Crystal record: La2W4Pb3SiC2 (I4mm)

La2W4Pb3SiC2 was modelled from LaW2Si2C (P4/mmm; itself a constructed crystal) by replacing 75% of the Si by Ge in an ordered pattern, then replacing Ge by Pb.

Method
Structure relaxed by r2SCAN in our DFT code. Relaxed separately: the hybrid HISS (our DFT code), PBEsol (our DFT code) and the machine-learned potential MACE-MPA-0.

Computing times, on virtual CPUs of a shared AMD EPYC server
Method | k-points | One run
r2SCAN (our DFT code) | 6×6×6 | 82 s on 1 CPU
PBEsol (our DFT code) | 6×6×6 | 46 s on 1 CPU
LAK (VASP) | 6×6×6 | not given
mBEEF (VASP) | 6×6×6 | not given
HISS (our DFT code) | 6×6×6 | 82 s on 8 CPUs
MACE-MPA-0 | n/a | under 1 s on 1 CPU
One run is the wall time to compute the 12-atom cell from scratch, at fixed geometry with those k-points, plus any analysis of its bands, orbitals and charges, which differs between methods.

The formation energy's elemental references include diamond-cubic C. HISS tends to make a metal's bands too wide and its moments too large, so a GGA is often nearer to measurement. HISS is a doubly range-separated hybrid on PBE, with exact exchange only at middle range. The density of states is a broadened average over interpolated bands, and can be 20% or more from the value at the Fermi level itself.

Properties
Property | r2SCAN | HISS | PBEsol | MACE-MPA-0
Formation energy (eV/atom) | 0.052 | n/a | 0.073 | 0.044
Volume per atom (Å³) | 19.65 | 19.15 | 19.20 | 19.92
Bulk modulus (GPa) | n/a | n/a | 124 | 118
Density of states within 0.4 eV of E_F (states/eV per atom) | 0.53 | 0.33 | 0.57 | n/a
Shear modulus (GPa) | n/a | n/a | 67 | 51
Debye temperature from elasticity (K) | n/a | n/a | 291 | 256

It has no band gap in r2SCAN. It has none in HISS either.

Stability
At 0 K, r2SCAN finds it unstable, with imaginary vibration at the zone centre (down to 65i cm⁻¹). In r2SCAN it is unstable against its elements.

Structure
The crystal is tetragonal (I4mm). Its primitive cell in POSCAR format:
La2W4Pb3SiC2
1.0
-4.3084 0 -4.3084
-4.3084 0 4.3084
4.3084 6.3523 0
C Pb Si La W
2 3 1 2 4
Direct
0.2624 0.2624 0.5248
0.7624 0.7624 0.5248
0.1034 0.6034 0.2069
0.6122 0.1122 0.2243
0.3904 0.8904 0.7807
0.8722 0.3722 0.7444
0.9788 0.9788 0.9575
0.4788 0.4788 0.9575
0.5167 0.0167 0.5197
0.003 0.503 0.5197
0.003 0.0167 0.5197
0.5167 0.503 0.5197